Relaxed structures: amorphous Si64Al30Ti6 oxynitride with 7% N

A learned potential made each cell by melting and quenching, and set its density. DFT then relaxed only the atoms.

A cell of the glass (Al8N4O46Si18Ti2), relaxed in r2SCAN:
78
Lattice="10.2841 0 0 0 10.2841 0 0 0 10.2841" pbc="T T T"
Si 2.747 8.081 0.143
O 7.556 6.692 0.248
O 3.959 9.364 0.263
O 3.416 1.767 1.338
O 8.225 10.274 1.341
Al 0.637 6.48 1.463
N 1.95 7.784 1.573
O 6.48 5.08 1.774
Al 4.074 0.263 1.899
Al 7.491 6.754 2.036
O 5.736 0.36 2.277
O 9.351 6.928 2.27
O 1.295 5.121 2.411
O 6.934 8.317 2.547
Si 7.15 9.907 2.535
Al 2.249 8.122 3.321
O 3.217 9.733 3.288
Al 6.189 4.726 3.549
O 4.47 4.851 3.484
Si 1.071 4.41 3.816
O 7.45 6.026 3.764
O 7.91 0.193 3.858
O 0.914 2.851 3.986
Ti 9.207 6.647 4.122
O 3.286 7.094 4.21
O 0.644 8.058 4.314
O 9.993 5.092 4.432
Si 3.759 5.655 4.658
O 6.517 3.504 4.756
Si 3.462 10.181 4.92
O 2.896 1.363 5.123
O 2.256 4.831 5.06
Si 8.544 0.619 5.28
Al 1.18 1.735 5.28
O 4.998 9.864 5.288
N 10.246 0.285 5.402
O 8.632 2.269 5.49
Si 0.748 9.071 5.648
O 2.387 9.228 5.691
O 8.949 7.205 5.824
O 4.744 5.624 5.927
Si 7.523 3.361 5.975
O 7.717 5.025 6.412
O 7.426 10.252 6.351
Si 6.009 9.401 6.498
O 6.317 7.838 6.565
Al 1.674 4.52 6.801
O 1.297 2.713 6.9
Si 9.047 5.99 6.882
Al 6.048 6.184 6.892
O 0.146 5.256 7.049
O 0.383 8.536 7.148
O 7.281 2.837 7.507
O 5.052 9.725 7.817
O 2.867 4.995 7.927
O 8.401 6.492 8.252
O 0.612 0.559 8.45
Si 0.929 2.138 8.44
O 5.514 5.718 8.557
Si 0.405 9.231 8.619
Si 8.206 2.586 8.83
O 9.809 2.918 8.771
Si 3.918 5.372 9.052
O 8.131 1.046 9.216
O 1.765 8.692 9.299
O 2.212 2.487 9.369
Si 5.072 10.07 9.385
O 4.725 1.366 9.489
N 9.211 8.818 9.478
Si 8.902 7.091 9.671
O 3.512 6.767 9.812
O 7.511 3.568 9.938
O 6.49 9.491 9.891
N 4.421 4.048 10.073
O 10.241 6.344 10.145
Si 8.046 9.964 10.058
Si 3.67 2.46 10.186
Ti 6.276 4.799 10.271

A cell of the glass (Al9N3O47Si18Ti), relaxed in r2SCAN:
78
Lattice="10.2808 0 0 0 10.2808 0 0 0 10.2808" pbc="T T T"
O 2.215 0.981 0.397
O 4.758 0.563 0.511
Si 0.625 0.84 0.537
O 3.594 7.424 0.717
O 10.277 2.295 0.857
O 0.112 7.194 1.023
Si 10.171 3.911 1.056
O 5.021 4.081 1.447
O 1.251 4.592 1.606
O 0.274 9.915 1.562
Si 5.345 0.601 2.006
Si 0.482 8.376 2.044
O 6.182 1.96 2.325
O 9.167 4.077 2.318
Si 3.291 7.27 2.275
O 6.259 9.581 2.269
O 1.999 8.199 2.588
Si 5.766 3.477 2.744
O 3.124 5.758 2.862
Si 2.063 4.508 2.982
O 2.528 2.982 3.117
O 4.125 0.612 3.16
O 4.41 8.036 3.221
O 6.893 4.474 3.258
O 9.876 8.146 3.376
O 7.176 7.428 3.545
Si 6.007 8.51 3.482
Si 8.43 4.245 3.764
Al 3.54 2.079 4.144
O 4.874 3.302 4.164
O 1.222 4.766 4.387
O 8.894 5.641 4.499
Ti 8.727 7.441 4.507
Al 3.995 9.699 4.61
O 8.473 3.008 4.786
N 5.702 9.245 4.954
O 8.305 9.39 5.219
O 3.252 0.923 5.428
Al 4.805 4.367 5.709
O 4.729 6.067 5.737
Si 1.805 4.812 5.891
O 3.184 8.808 5.944
O 3.072 3.847 6.051
Si 6.863 9.746 6.061
O 2.124 6.395 6.238
O 6.704 1.047 6.258
Al 7.787 2.41 6.311
O 9.922 7.83 6.266
Al 9.632 9.568 6.353
Al 3.735 7.201 6.54
O 6.146 3.687 6.635
Al 2.803 -0.001 6.896
O 1.008 0.008 7.02
O 9.126 0.915 6.998
O 0.498 4.868 7.036
Al 0.667 6.764 7.169
O 7.075 8.848 7.401
N 8.412 3.522 7.708
O 7.029 5.96 7.679
Si 6.959 4.395 7.916
Si 0.122 1.094 7.976
O 0.628 2.607 8.169
O 3.741 7.538 8.233
Si 9.92 3.944 8.261
O 3.435 0.517 8.395
Al 7.129 7.479 8.543
O 0.878 7.001 8.817
O 6.274 3.943 9.341
O 10.252 0.375 9.395
O 8.653 7.311 9.357
O 4.106 5.358 9.589
Si 4.36 6.98 9.61
O 3.91 2.772 9.703
O 5.877 7.438 9.743
Si 3.589 1.195 9.84
N 9.923 4.774 9.816
Si 9.98 6.596 9.843
Si 4.845 4.031 10.095

A cell of the glass (Al8N4O46Si18Ti2), relaxed in r2SCAN:
78
Lattice="10.2841 0 0 0 10.2841 0 0 0 10.2841" pbc="T T T"
O 6.849 4.462 0.163
Al 8.524 4.343 0.3
Si 5.363 5.042 0.332
Al 8.19 9.76 0.609
O 2.893 8.239 0.697
O 9.079 5.846 1.128
O 7.476 8.24 1.081
O 9.009 2.896 1.206
Al 1.632 2.951 1.553
O 1.126 4.567 1.663
O 4.967 5.152 1.88
Si 8.191 7.076 1.899
O 9.003 0.302 2.104
Si 2.602 8.406 2.285
Si 8.713 1.937 2.47
Ti 0.415 5.957 2.468
O 9.585 7.785 2.486
N 1.759 9.856 2.592
O 1.792 7.044 2.66
O 2.169 2.19 2.959
O 7.28 6.267 2.953
Al 10.252 9.435 2.988
O 4.522 1.234 3.11
Si 2.871 0.8 3.348
Al 5.875 5.251 3.353
O 3.832 8.427 3.357
N 7.376 2.261 3.526
O 9.776 2.279 3.722
Si 5.665 2.05 3.998
O 10.27 5.315 4.13
N 5.318 3.684 4.355
O 9.868 9.183 4.664
O 2.961 0.153 4.857
Si 8.604 2.502 4.855
Si 3.463 8.874 4.93
O 5.63 6.023 5.055
O 5.877 1.045 5.321
Si 4.773 4.621 5.644
Si 9.72 5.397 5.623
O 2.35 7.893 5.585
O 3.246 5.101 5.703
O 8.801 6.778 5.715
O 4.847 8.732 5.711
O 7.444 8.938 5.654
O 8.41 1.199 5.826
Si 9.074 8.41 5.78
Al 6.081 7.573 5.856
N 8.974 3.836 6.042
Si 7.066 0.291 6.087
Al 2.444 6.405 6.447
O 0.66 5.755 6.744
O 5.154 4.085 7.146
O 9.597 8.764 7.254
O 6.127 7.067 7.496
O 6.909 0.143 7.67
Si 9.174 3.297 7.737
O 0.345 2.619 7.943
O 3.02 2.683 8.002
O 3.336 6.823 8.008
O 7.989 2.433 8.368
Si 4.498 3.229 8.383
Si 4.936 7.245 8.521
Al 0.428 5.675 8.573
O 1.544 9.6 8.569
O 5.432 1.97 8.707
Si 0.089 8.849 8.667
Si 6.875 1.304 8.815
Si 1.675 3.018 8.847
O 9.222 4.64 8.814
O 4.464 8.785 8.857
O 0.671 7.332 9.04
O 1.637 4.616 9.076
Ti 2.738 8.398 9.205
O 4.366 4.08 9.755
O 9.483 9.439 9.815
O 5.237 6.498 9.899
O 7.174 0.709 10.257
O 1.666 2.275 10.279

A cell of the glass (Al9N3O49Si18Ti2), relaxed in r2SCAN:
81
Lattice="10.396 0 0 0 10.396 0 0 0 10.396" pbc="T T T"
O 1.053 3.789 0.25
N 3.166 5.394 0.294
O 0.794 6.99 0.304
O 8.426 7.503 0.342
Al 10.024 8.257 0.44
Si 7.359 0.949 0.453
O 8.612 4.855 0.545
O 6.315 6.418 0.57
O 1.506 0.351 0.682
O 5.816 1.636 0.687
Si 2.608 3.802 0.677
O 7.026 9.786 0.687
Ti 4.441 6.622 1.132
Al 6.98 8.12 1.356
O 8.286 1.51 1.654
O 5.185 8.44 1.697
Ti 5.187 10.293 1.835
O 10.375 9.098 2.048
Si 0.808 0.173 2.114
O 2.681 3.406 2.213
O 0.383 1.597 2.648
O 3.832 0.415 2.849
O 4.15 6.162 2.782
O 7.647 7.921 2.926
O 6.388 0.548 3.046
Si 7.69 1.523 3.231
Al 1.516 2.766 3.308
O 1.682 9.923 3.456
N 1.639 6.761 3.617
Al 0.811 8.34 3.562
O 7.479 3.038 3.666
O 8.991 5.805 4.013
Si 2.932 0.42 4.202
O 6.556 5.768 4.187
Si 3.22 6.321 4.163
Si 7.669 6.92 4.157
O 0.768 3.975 4.321
Al 0.323 5.69 4.333
O 8.553 0.808 4.416
O 2.413 1.875 4.538
Al 7.671 4.485 4.553
O 10.071 8.377 4.814
O 3.999 7.493 5.034
O 3.22 4.972 5.057
O 3.475 9.995 5.447
O 7.788 7.649 5.616
Al 1.865 4.172 5.779
Si 8.622 0.906 6.035
O 0.807 5.68 6.105
Si 9.147 8.369 6.12
O 8.092 4.511 6.219
Si 3.499 8.529 6.183
O 1.949 8.087 6.445
O 9.828 1.874 6.466
O 7.224 1.444 6.693
O 8.856 9.845 6.67
O 1.594 3.187 7.143
Si 1.019 6.954 7.104
O 9.93 7.566 7.319
O 4.261 8.656 7.593
Si 0.198 2.622 7.697
Si 8.106 4.48 7.798
Si 6.767 1.959 8.144
O 6.841 3.551 8.284
N 9.57 3.823 8.385
O 1.78 6.379 8.412
O 5.221 1.576 8.472
O 7.78 5.868 8.659
O 2.037 9.873 8.679
O 0.449 1.573 8.921
Al 3.55 9.187 9.098
O 7.728 1.325 9.333
Si 0.884 0.154 9.539
O 10.01 9.596 9.771
Si 4.577 1.561 9.95
Si 2.169 6.582 9.973
Al 9.899 4.071 10.116
O 3.49 2.689 10.208
O 3.318 7.781 10.198
Si 7.78 6.049 10.262
O 4.222 10.389 10.274

A cell of the glass (Al8N4O48Si19Ti2), relaxed in r2SCAN:
81
Lattice="10.4244 0 0 0 10.4244 0 0 0 10.4244" pbc="T T T"
O 10.079 2.141 0.001
O 1.008 8.335 0.047
Al 9.625 8.457 0.049
O 5.143 10.03 0.199
O 4.935 4.413 0.263
Si 8.412 5.813 0.29
O 9.592 4.693 0.369
Al 8.646 0.941 0.604
Si 1.233 9.917 0.57
O 9.967 10.082 0.807
O 8.932 7.182 0.9
Si 9.847 3.304 1.092
O 7.281 5.164 1.227
O 7.383 0.216 1.501
Si 5.76 4.758 1.594
Si 5.89 10.096 1.616
O 8.484 2.527 1.797
O 2.006 9.857 1.982
O 5.045 6.03 2.241
O 5.956 8.601 2.216
O 4.961 0.737 2.438
O 3.097 2.705 2.439
N 0.49 3.486 2.389
N 5.903 3.334 2.565
Si 4.587 2.224 2.968
Si 7.411 2.712 3.137
Si 5.424 7.358 3.098
Si 1.703 2.611 3.247
O 10.176 6.283 3.393
Si 1.56 9.987 3.544
O 1.153 1.15 3.665
O 4.005 7.814 3.711
Ti 10.335 4.585 3.821
O 0.312 8.962 3.769
O 8.446 3.762 4.065
O 7.092 1.547 4.164
O 6.491 6.941 4.198
O 4.392 2.066 4.54
Si 10.328 7.566 4.485
O 1.568 3.592 4.599
O 2.659 9.733 4.676
Si 3.944 8.767 5.027
Al 5.64 0.991 5.117
O 1.153 6.977 5.334
O 8.991 7.656 5.314
N 5.352 9.623 5.344
Al 7.462 6.89 5.579
Si 8.429 4.003 5.795
O 10.033 4.435 5.781
O 7.531 5.236 6.106
O 3.526 7.671 6.204
Al 1.19 3.836 6.35
Si 2.144 6.948 6.607
O 8.264 2.725 6.706
O 5.738 1.587 6.792
O 2.247 5.248 6.91
Al 6.153 9.309 6.932
O 6.827 7.586 7.129
O 7.661 10.284 7.141
Ti 7.057 1.881 7.83
O 10.191 0.596 7.946
O 1.541 7.564 7.925
N 1.278 3.157 8.028
O 4.972 9.453 8.148
Si 8.835 10.241 8.272
O 5.545 5.62 8.357
O 3.82 3.723 8.493
Si 2.355 4.397 8.481
Si 6.676 6.753 8.564
Al 0.742 1.649 8.943
O 6.428 3.176 8.942
O 8.994 8.797 8.924
Si 5.213 4.223 9.113
O 7.995 5.992 9.148
O 8.036 0.857 9.341
Al 2.128 7.265 9.528
O 2.095 5.501 9.601
Si 4.911 8.814 9.599
O 6.215 7.793 9.698
O 1.738 0.57 9.951
O 3.609 7.974 9.952

A cell of the glass (Al9N3O47Si18Ti), relaxed in r2SCAN:
78
Lattice="10.2808 0 0 0 10.2808 0 0 0 10.2808" pbc="T T T"
O 8.416 6.555 0.112
O 6.237 2.606 0.756
O 3.205 6.15 0.951
Al 7.162 10.094 1.036
O 0.192 2.18 1.094
O 0.536 5.543 1.099
O 4.608 0.712 1.305
Si 9.496 6.46 1.349
Si 4.56 9.348 1.313
O 8.831 9.973 1.291
O 6.074 8.84 1.586
Si 2.032 5.512 1.826
O 10.123 7.879 1.864
Si 5.617 1.829 2.001
O 2.444 3.946 2.216
O 3.324 9.034 2.262
Si 9.758 9.336 2.411
O 6.859 0.863 2.548
Al 0.699 1.794 2.681
O 8.637 6.026 2.659
O 0.809 10.22 2.76
O 2.43 1.646 3.258
N 4.893 2.654 3.279
O 1.87 6.174 3.271
Si 3.213 3.116 3.36
Al 2.548 10.021 3.519
O 8.899 9.447 3.916
O 10.267 2.378 4.143
O 8.308 3.94 4.114
Al 7.34 0.19 4.17
Si 8.519 5.508 4.162
Al 1.151 6.663 4.697
O 0.824 8.359 4.698
N 3.497 3.835 4.918
Si 8.95 2.72 5.008
Si 4.978 2.857 5.006
O 7.281 6.168 5.013
O 6.077 9.629 4.953
O 3.434 9.803 5.016
O 7.891 1.532 5.055
O 9.82 5.918 5.143
Si 9.853 9.13 5.407
O 6.164 3.726 5.691
Si 4.807 10.152 5.801
O 4.926 1.508 5.862
O 0.028 0.186 6.114
O 2.212 6.244 6.106
Si 3.284 4.927 6.244
O 8.94 8.173 6.308
Ti 6.405 5.334 6.358
O 9.105 3.389 6.527
O 4.692 5.773 6.475
Al 9.259 6.567 6.878
O 2.391 1.368 7.363
O 5.034 9.604 7.391
O 2.953 4.022 7.508
Al 1.081 0.227 7.551
O 1.659 8.8 7.557
Si 1.81 7.224 7.677
N 7.904 5.534 7.857
O 0.383 6.509 7.864
Si 8.508 3.702 8.028
Si 2.936 2.557 8.289
O 7.159 2.919 8.348
O 3.055 6.752 8.532
O 6.851 8.045 8.715
O 4.423 2.267 8.809
Si 5.704 9.218 8.807
O 0.219 0.89 8.953
O 9.631 3.434 9.147
Si 7.215 6.501 9.261
Al 6.015 2.134 9.368
O 1.919 2.827 9.534
O 6.45 0.221 9.604
O 5.74 6.006 9.696
Si 0.397 2.276 9.767
Al 4.111 6.689 9.879
O 4.497 8.68 9.951
